Relaxed point defects in Cd2P5 (F-43m)

Each is one defect in a periodic cell, named by the atoms that it adds and removes. Nearby atoms may have rearranged, and its site needn't be the most stable one. Unless it was free, the lattice is the bulk crystal's, which may come from another functional.

One Cd vacancy (Cd19P50), relaxed in r2SCAN:
69
Lattice="0 10.7408 0 5.3704 5.3704 -10.7408 -16.1112 -10.7408 5.3704" pbc="T T T"
P 1.354 6.779 -9.343
P 4.027 9.4 -9.301
Cd 3.965 14.698 -9.263
P -2.681 0.216 -8.039
P -0.194 2.695 -8.047
P -2.68 5.172 -8.048
P 2.657 5.664 -7.978
P 0.194 8.097 -8.016
P 2.678 10.582 -8.031
P -1.361 1.381 -6.725
P -3.992 4.011 -6.722
P 1.373 9.413 -6.701
Cd -1.08 6.463 -6.453
Cd -4.297 -1.074 -6.447
Cd -6.408 1.047 -6.445
Cd 1.068 4.305 -6.433
P -2.684 2.686 -5.551
P -8.153 -2.776 -5.516
P 2.693 8.09 -5.545
P -2.696 8.052 -5.169
P -7.962 2.641 -5.093
Cd -6.526 -1.164 -4.328
Cd -4.34 1.052 -4.316
Cd -1.072 4.329 -4.322
Cd 1.099 6.443 -4.314
P -9.333 1.339 -3.981
P -4.001 6.74 -3.984
P -1.372 9.37 -4.005
P 1.4 12.141 -4.029
P -6.716 4.025 -3.941
P -10.877 -2.768 -2.783
P -8.149 5.223 -2.788
P -2.723 -0.24 -2.706
P -8.016 0.177 -2.657
P -5.538 2.676 -2.665
P 0.282 2.771 -2.731
P -2.691 5.553 -2.678
P -5.191 8.047 -2.683
P -0.241 8.022 -2.702
P -10.45 2.637 -2.61
P -12.072 -3.927 -1.356
P -4.028 -1.375 -1.361
Cd -1.409 1.482 -1.406
P -9.3 4.02 -1.363
P -1.372 6.717 -1.353
P -6.7 1.356 -1.347
Cd -9.672 -1.165 -1.155
Cd -6.549 6.415 -1.152
Cd -4.349 4.332 -1.052
Cd -11.783 1.044 -1.042
P -8.025 2.671 -0.188
P -2.731 8.015 -0.225
P -13.386 -8.02 0.177
P -8.049 -2.684 0.21
P -2.722 2.784 0.282
Cd -11.759 -1.057 1.052
Cd -9.645 1.072 1.066
Cd -6.469 4.297 1.09
Cd -4.358 6.411 1.072
P -12.074 -6.701 1.356
P -9.366 -3.988 1.384
P -6.735 -1.366 1.377
P -13.341 0.285 2.643
P -13.4 -5.546 2.677
P -10.535 -2.669 2.698
P -10.917 2.707 2.668
P -14.679 -6.72 4.023
Cd -14.63 -1.401 3.969
P -12.098 1.443 4.022
